Crystal record: Fr2CsK3Cl6 (C2/m)

This crystal was built from FrKBr2 (R-3m; itself a constructed crystal) by replacing 33.3% of the Fr by Cs in an ordered pattern, then replacing Br by Cl.

Method
The geometry is from r2SCAN (our DFT code, 500 eV cutoff) under symmetry constraints. Single-point runs followed with the hybrid HSE06 (our DFT code) and the hybrid HSEsol+SOC (our DFT code). Values from PBEsol (our DFT code) follow a separate relaxation.

Computing times, on virtual CPUs of a shared AMD EPYC server
Method | k-points | One run
r2SCAN (our DFT code) | 4×4×3 | 1.7 min on 1 CPU
PBEsol (our DFT code) | 4×4×3 | 70 s on 1 CPU
r2SCAN+D4+SOC (our DFT code) | 4×4×3 | 2.7 min on 4 CPUs
TASK (VASP) | 4×4×3 | not given
HSE06 (our DFT code) | 2×2×2 | 88 s on 1 CPU
HSEsol+SOC (our DFT code) | 2×2×2 | 4.1 min on 4 CPUs
One run is the wall time to compute the 12-atom cell from scratch, at fixed geometry with those k-points, plus any analysis of its bands, orbitals and charges, which differs between methods.

HSEsol is HSE06's screened hybrid on PBEsol in place of PBE.

Structure
{"space_group": "C2/m (No. 12)", "abc_angstrom": [8.122, 14.066, 8.331], "angles": [90, 108.96, 90], "sites": [["K", "2d", 0, 0.5, 0.5], ["K", "4h", 0, 0.1668, 0.5], ["Cl", "4i", 0.2352, 0, 0.7183], ["Cl", "8j", 0.259, 0.1646, 0.283], ["Cs", "2a", 0, 0, 0], ["Fr", "4g", 0, 0.3332, 0]]}

Fr has 6 Cl at 3.51 to 3.52 Å; Cs has 6 Cl at 3.47 to 3.48 Å; K has 6 Cl at 3.19 to 3.24 Å.

Stability
At 0 K, r2SCAN finds no imaginary vibration at the zone centre.

Properties
Band gap (eV): r2SCAN gives 5.24, HSE06 gives 5.91, PBEsol gives 4.64, HSEsol+SOC gives 5.70
Formation energy (eV/atom): r2SCAN gives −2.199, PBEsol gives −1.965
Volume per atom (Å³): r2SCAN gives 37.51, PBEsol gives 36.20
Mean static permittivity: r2SCAN gives 5.4, PBEsol gives 6.0
Bulk modulus (GPa): PBEsol gives 16
Harmonic-mean electron mass (m_e): r2SCAN gives 0.418, PBEsol gives 0.395

In r2SCAN the gap is direct; the valence edge is mainly Cl p. TASK in the program VASP disagrees on the band gap, giving 8.00 eV.